Relaxed structures from a DFT study of a Ge dangling bond (backed by three Ge) near the interface of GeO2 on Ge(001)

They can include metastable forms and reference structures, such as a clean host or a free molecule. Learned potentials proposed many of the starting structures, and made any amorphous part.

A reaction's end (Ge124H6O63), relaxed in HSE06:
193
Lattice="11.3532 0 0 0 11.3532 0 0.4811 -0.3806 28.5721" pbc="T T T"
O 8.219 2.054 0.058
H 4.318 9.348 0.091
O 4.988 4.931 0.199
O 5.801 0.605 0.54
O 3.181 2.879 0.84
O 8.573 8.269 0.822
Ge 7.214 1.373 1.327
Ge 2.294 1.46 1.32
Ge 10.518 4.792 1.276
Ge 2.004 7.398 1.305
Ge 9.774 9.486 1.342
Ge 3.883 9.093 1.516
Ge 4.306 4.067 1.57
Ge 7.503 7.096 1.684
H 0.918 2.018 2.079
Ge 0.177 8.372 2.68
Ge 8.569 11.18 2.673
Ge 2.904 5.621 2.788
Ge 3.157 11.084 2.818
Ge 5.936 2.794 2.854
Ge 11.16 3.03 2.87
Ge 5.756 8.301 2.884
Ge 8.844 5.539 2.954
Ge 9.985 1.266 4.139
Ge 4.511 1.29 4.212
Ge 1.504 4.194 4.229
Ge 7.164 9.846 4.195
Ge 1.477 9.873 4.168
Ge 7.284 4.216 4.302
Ge 4.366 6.904 4.304
Ge 10.18 7.039 4.291
Ge 2.987 2.727 5.558
Ge 8.654 2.711 5.643
Ge 2.942 8.435 5.6
Ge 8.661 8.46 5.593
Ge 11.438 11.276 5.605
Ge 5.803 5.548 5.717
Ge 0.183 5.609 5.72
Ge 5.853 11.256 5.695
Ge 1.548 1.333 6.991
Ge 7.252 7.029 7.026
Ge 4.384 9.828 7.037
Ge 7.263 1.319 7.103
Ge 4.382 4.108 7.074
Ge 10.084 4.147 7.051
Ge 1.594 7.02 7.103
Ge 10.048 9.855 7.061
Ge 2.958 -0.089 8.414
Ge 8.65 5.588 8.427
Ge 8.667 -0.092 8.518
Ge 0.163 2.74 8.455
Ge 5.816 2.718 8.489
Ge 3 5.571 8.495
Ge 5.827 8.422 8.455
Ge 11.478 8.423 8.467
Ge 1.571 9.842 9.848
Ge 4.367 1.303 9.867
Ge 10.114 1.329 9.9
Ge 1.564 4.147 9.902
Ge 7.244 4.184 9.852
Ge 4.437 6.994 9.893
Ge 10.053 6.987 9.873
Ge 7.223 9.836 9.908
Ge 5.756 -0.111 11.291
Ge 11.536 -0.118 11.289
Ge 2.996 2.726 11.316
Ge 8.687 2.798 11.253
Ge 5.834 5.558 11.306
Ge 11.477 5.573 11.284
Ge 3.004 8.443 11.265
Ge 8.646 8.401 11.309
Ge 7.185 1.401 12.573
Ge 1.573 7.012 12.637
Ge 1.611 1.262 12.728
Ge 4.406 4.16 12.742
Ge 10.088 4.167 12.746
Ge 7.22 6.979 12.732
Ge 10.115 9.817 12.689
Ge 4.366 9.839 12.775
Ge 8.609 -0.026 13.885
Ge 5.837 2.726 14.14
Ge 11.554 2.693 14.084
Ge 2.948 5.611 14.086
Ge 11.574 8.392 14.121
Ge 8.666 5.609 14.157
Ge 5.766 8.374 14.15
Ge 2.977 -0.113 14.277
Ge 7.301 9.869 15.309
Ge 10.048 1.255 15.365
Ge 1.613 4.122 15.491
Ge 4.509 1.269 15.646
Ge 7.247 4.17 15.554
Ge 4.259 7.026 15.616
Ge 10.172 6.97 15.55
Ge 1.545 9.775 15.723
Ge 9.161 8.95 16.553
Ge 10.878 10.769 16.708
Ge 8.934 2.89 16.773
Ge 6.016 -0.217 16.897
Ge 3.325 3.037 16.906
Ge 11.338 5.272 16.883
Ge 5.629 5.46 16.868
O 10.077 4.111 17.293
Ge 2.942 8.402 17.278
O 4.486 4.25 17.494
H 6.904 0.633 17.804
H 0.576 5.644 18.221
O 6.382 6.428 18.155
O 8.421 8.815 18.166
O 10.808 0.138 18.337
O 8.455 2.168 18.319
O 2.531 2.46 18.376
Ge 4.698 9.724 18.38
O 2.089 7.43 18.566
O 10.681 7.487 19.342
O 3.963 11.069 19.259
O 6.761 3.92 19.557
O 5.519 8.732 19.603
Ge 6.361 7.211 19.718
Ge 9.2 8.387 19.66
O 1.1 9.717 19.673
Ge 8.256 3.027 19.813
Ge 0.961 7.986 19.794
Ge 11.079 10.775 19.892
Ge 2.62 2.948 20.045
O 9.65 3.993 20.18
O 3.864 4.142 20.264
O 1.131 3.737 20.45
O 7.958 7.453 20.423
O 9.718 9.838 20.493
Ge 5.513 4.411 20.697
Ge 3.989 0.223 20.912
O 11.523 0.7 20.948
O 5.624 6.136 20.894
O 2.891 1.558 21.054
O 8.039 1.917 21.136
O 5.607 0.713 21.331
Ge 10.977 3.875 21.301
O 1.246 7.567 21.462
O 3.541 10.224 21.903
Ge 6.582 1.929 22.096
O 10.936 5.394 22.105
O 5.895 3.535 22.157
Ge 11.288 1.072 22.631
O 10.714 2.711 22.562
O 5.705 8.394 22.601
Ge 0.45 6.717 22.778
Ge 4.457 9.494 23.186
O 10.159 -0.06 23.261
O 1.359 0.992 23.631
O 3.416 2.915 23.612
O 10.471 7.53 23.615
O 6.993 1.548 23.726
O 7.723 6.415 23.714
Ge 6.142 7.174 23.801
O 1.745 6.268 23.863
H 3.929 3.614 24.027
O 4.697 6.153 24.007
O 3.273 8.632 24.131
O 5.079 10.822 24.133
Ge 6.604 0.117 24.625
Ge 2.135 2.24 24.568
Ge 9.262 6.699 24.603
Ge 3.204 6.946 24.567
O 7.968 10.387 24.583
Ge 9.565 -0.272 24.894
O 0.983 3.487 24.921
O 10.065 5.228 25.095
O 6.087 8.238 25.196
O 10.448 9.789 25.642
H 9.548 1.007 25.706
O 2.868 1.465 25.952
Ge 11.22 4.267 25.993
O 8.767 7.596 26.03
O 6.48 0.671 26.275
O 3.067 6.713 26.294
O 1.704 10.157 26.422
Ge 7.143 8.005 26.548
O 10.34 3.01 26.82
Ge 11.542 9.442 26.921
Ge 2.737 0.074 26.965
O 0.461 7.73 26.97
O 0.855 5.091 27.191
O 6.432 6.62 27.311
Ge 1.727 6.603 27.44
O 4.275 10.706 27.365
O 6.976 9.456 27.505
Ge 6.005 10.926 27.527
O 8.071 4.286 27.716
Ge 9.409 3.279 28.318
O 1.957 0.573 28.45
Ge 6.976 5.421 28.467
O 10.896 9.925 28.475
